Relaxed structures: Bi3Ru on amorphous SiO2

The learned potential PET-MAD made the oxide and the electrode by melting and quenching. DFT then relaxed the atoms toward forces of 0.1 eV/Å.

A periodic stack of oxide and electrode (Bi31O68Ru10Si34), relaxed in r2SCAN:
143
Lattice="10.5 0 0 0 10.5 0 0 0 27.0377" pbc="T T T"
O 5.128 5.758 0.127
Si 3.295 8.889 0.266
Si 4.989 4.201 0.538
O 6.503 3.635 0.664
O 9.165 4.365 0.674
Si 0.051 5.228 0.771
Si 5.657 7.107 0.85
O 7.063 10.383 0.904
O 1.375 4.342 1.077
O 4.379 8.054 1.131
O 2.618 9.961 1.252
Si 7.928 3.638 1.452
O 8.349 2.098 1.675
O 2.284 2.028 1.792
O 4.008 4.09 1.83
Si 2.457 3.611 2.035
O 10.339 6.279 1.983
Si 7.813 0.64 2.115
O 6.513 6.702 2.166
Si 2.392 0.542 2.416
O 9.054 10.21 2.531
O 7.613 4.379 2.866
O 1.05 0.138 3.191
O 6.796 0.827 3.355
Si 7.171 5.852 3.384
O 3.583 0.58 3.512
Si 10.114 6.744 3.513
O 2.159 4.002 3.572
O 10.468 8.298 3.628
Si 10.21 9.869 3.598
O 8.549 6.529 3.929
O 4.666 8.041 4.145
O 6.01 5.737 4.528
O 0.686 5.998 4.474
O 10.407 2.386 4.593
Si 1.942 5.038 4.79
Si 6.589 0.846 4.959
Si 4.741 6.633 5.015
Si 3.72 0.884 5.099
O 3.343 5.816 5.08
O 9.743 10.355 5.076
O 5.182 1.609 5.296
Si 5.012 8.912 5.521
O 6.384 9.792 5.452
Si 9.507 1.379 5.575
O 7.893 1.575 5.638
O 2.447 1.71 5.635
Si 1.065 2.542 5.793
O 3.818 9.951 5.877
O 1.502 4.083 6.043
O 5.067 7.51 6.4
O 0.005 1.795 6.849
Bi 9.953 5.098 8.914
Bi 8.272 1.011 9.182
Bi 7.143 4.081 9.639
Bi 9.645 8.116 9.783
Bi 3.024 0.366 9.979
Bi 2.333 7.792 9.971
Bi 2.899 4.659 10.068
Bi 0.334 1.667 10.654
Bi 6.388 10.267 11.098
Bi 6.319 6.861 11.19
Bi 4.92 2.659 11.338
Ru 0.548 4.349 11.252
Ru 8.915 5.886 11.432
Ru 0.521 7.117 11.953
Bi 8.293 3.533 12.725
Bi 1.481 9.602 12.835
Bi 1.616 3.022 13.47
Ru 10.295 5.185 13.616
Bi 2.524 6.465 13.601
Ru 7.266 5.907 13.667
Bi 7.791 0.074 13.919
Bi 4.144 0.906 14.026
Bi 9.285 7.671 14.029
Bi 5.22 4.154 14.278
Bi 5.612 7.858 14.416
Ru 3.236 8.879 14.937
Bi 9.945 1.802 15.278
Ru 2.806 4.46 15.474
Ru 5.771 10.157 15.804
Ru 4.746 2.29 16.246
Bi 0.871 9.613 16.253
Bi 0.021 5.122 16.387
Bi 7.338 5.701 16.509
Ru 3.344 0.151 16.767
Bi 2.594 6.923 16.833
Bi 7.18 1.63 17.224
Bi 2.039 2.511 17.198
Bi 7.701 8.812 17.189
Bi 4.673 4.693 17.713
Bi 4.781 8.963 18.305
Bi 4.644 1.48 19.002
O 10.345 8.14 19.612
O 0.671 2.743 20.287
O 0.166 5.502 20.456
O 1.406 0.011 20.585
Si 10.174 6.999 20.832
Si 0.358 9.24 20.757
Si 0.043 4.016 21.122
Si 1.298 1.541 21.233
O 8.992 3.676 21.334
O 9.478 9.915 21.28
O 8.673 6.896 21.47
O 0.646 7.961 21.8
O 2.616 2.279 21.878
O 6.433 3.509 21.955
O 8.074 1.308 22.222
O 3.522 7.61 22.161
O 6.33 8.033 22.244
Si 7.927 2.896 22.251
Si 9.398 0.443 22.515
O 0.24 1.353 22.462
O 0.846 4.082 22.544
O 3.265 4.98 22.543
Si 7.63 7.149 22.694
Si 2.384 3.627 22.815
Si 4.877 8.116 22.97
O 6.978 5.796 23.258
Si 3.266 6.421 23.309
Si 6.554 4.274 23.428
O 4.681 9.604 23.548
O 7.923 3.438 23.814
O 8.397 7.834 23.934
O 9.39 10.242 23.943
O 4.638 6.921 24.104
O 2.751 3.188 24.326
O 5.284 3.99 24.343
O 2.054 6.441 24.383
O 4.641 1.411 24.726
Si 9.339 8.855 24.755
Si 4.219 2.937 24.964
O 0.3 8.238 24.965
Si 4.919 10.348 24.962
O 6.45 10.125 25.417
Si 1.246 7.119 25.628
O 3.957 9.727 26.092
O 8.751 9.206 26.218
O 0.349 6.016 26.419
O 4.177 3.293 26.52
O 2.23 7.841 26.687
Si 7.217 9.421 26.655
O 6.629 7.942 26.914

A periodic stack of oxide and electrode (Bi31O68Ru10Si34), relaxed in r2SCAN:
143
Lattice="10.5 0 0 0 10.5 0 0 0 28.0643" pbc="T T T"
O 4.86 2.166 0.064
O 7.793 8.941 0.733
Si 9.188 8.122 0.849
Si 6.33 9.551 0.998
O 2.828 0.91 1.113
Si 5.483 2.015 1.549
O 10.142 9.203 1.541
O 6.263 0.592 1.597
O 9.44 6.764 1.734
O 6.132 3.465 2.046
O 5.753 8.474 2.032
O 0.59 0.913 2.209
O 1.601 6.645 2.289
O 3.827 5.043 2.372
Si 2.148 1.257 2.567
O 4.242 2.284 2.66
Si 10.122 10.267 2.729
Si 0.073 6.26 2.805
Si 4.769 3.845 2.941
O 0.023 4.655 3.036
Si 2.97 6.252 3.09
O 8.675 0.374 3.218
O 1.779 2.712 3.258
O 3.982 7.456 3.454
Si 5.487 8.049 3.538
O 2.757 0.203 3.664
Si 0.467 3.395 3.964
O 0.255 9.581 4.043
O 9.595 2.567 4.242
O 10.226 6.927 4.24
O 6.515 6.984 4.26
O 5.688 9.394 4.43
O 4.991 4.154 4.491
O 2.407 5.79 4.509
Si 8.608 1.314 4.57
O 7.062 1.739 4.946
Si 3.045 0.207 5.268
O 4.171 1.407 5.399
O 1.05 3.793 5.442
Si 0.148 9.981 5.605
O 9.346 0.463 5.771
Si 10.082 7.044 5.844
Si 5.72 1.63 5.933
Si 1.907 5.102 5.856
Si 6.869 6.816 5.866
O 1.557 0.244 5.979
O 3.777 9.439 6.036
Si 5.418 9.392 6.045
Si 4.926 4.4 6.096
O 8.481 6.7 6.152
O 6.017 5.552 6.426
O 10.389 8.564 6.363
O 0.765 6.098 6.526
O 3.371 4.739 6.564
O 6.193 8.103 6.635
O 6.001 0.24 6.745
O 5.547 3.03 6.746
Bi 3.12 3.102 9.417
Bi 3.025 0.079 9.947
Bi 4.627 6.125 10.046
Bi 6.597 2.018 10.247
Bi 9.325 8.824 10.468
Bi 9.957 1.335 10.804
Bi 6.171 9.13 10.754
Bi 7.278 4.886 10.891
Bi 1.943 7.945 11.115
Bi 0.907 4.574 11.326
Ru 4.694 3.652 11.554
Ru 2.142 2.102 11.777
Ru 3.175 5.751 12.322
Bi 4.577 1.158 12.628
Ru 9.072 10.064 12.908
Bi 1.05 0.342 13.52
Bi 9.949 7.663 13.496
Ru 0.406 3.139 13.645
Ru 2.961 3.73 13.551
Bi 5.754 8.158 13.665
Bi 8.729 4.832 13.908
Bi 5.468 4.938 13.976
Bi 2.668 7.959 14.08
Bi 8.399 1.82 14.363
Bi 1.357 5.09 15.444
Bi 8.019 9.175 15.355
Bi 5.353 1.498 15.748
Ru 3.811 3.674 15.993
Bi 1.467 2.017 16.12
Ru 9.623 3.482 16.223
Ru 6.662 3.941 16.407
Bi 4.895 6.01 17.026
Bi 8.658 5.862 17.11
Bi 8.2 1.943 17.956
Ru 5.296 2.328 18.252
Bi 3.203 4.062 18.697
Bi 5.732 10.031 18.732
Bi 10.203 4.05 18.991
Bi 3.067 0.704 19.143
Bi 6.603 4.47 19.252
O 9.116 9.325 20.572
Bi 5.271 1.417 20.963
O 1.48 8.549 21.148
O 7.053 7.803 21.422
Si 0.039 9.245 21.459
O 0.41 0.311 21.638
O 4.293 8.326 21.687
O 2.699 6.339 21.851
Si 8.233 8.833 21.896
Si 2.715 7.949 22.032
O 5.277 5.911 22.123
Si 5.64 7.508 22.196
O 1.03 2.688 22.545
O 9.692 8.445 22.648
Si 3.814 5.555 22.749
O 3.304 4.031 22.786
Si 0.547 1.203 22.953
O 7.501 9.777 23.031
Si 1.866 3.712 23.48
O 2.458 8.272 23.614
O 5.918 7.897 23.748
O 1.007 5.06 23.824
O 9.716 1.142 23.941
O 1.47 0.459 24.108
O 3.843 6.176 24.26
Si 6.798 9.115 24.361
O 2.167 3.005 24.893
Si 3.026 7.434 24.903
Si 0.173 0.49 25.138
O 9.891 6.738 25.13
O 5.778 10.077 25.185
Si 0.657 5.729 25.282
O 7.922 8.515 25.363
O 10.3 9.516 25.656
O 1.853 6.724 25.768
Si 9.426 8.14 25.836
O 3.85 8.412 25.885
O 0.349 1.641 26.282
Si 1.297 2.985 26.257
O 0.518 4.434 26.304
Si 4.656 9.746 26.335
O 3.594 0.453 26.623
O 2.381 2.774 27.428
O 9.552 7.763 27.398
O 5.456 9.487 27.714
Si 3.383 1.559 27.805
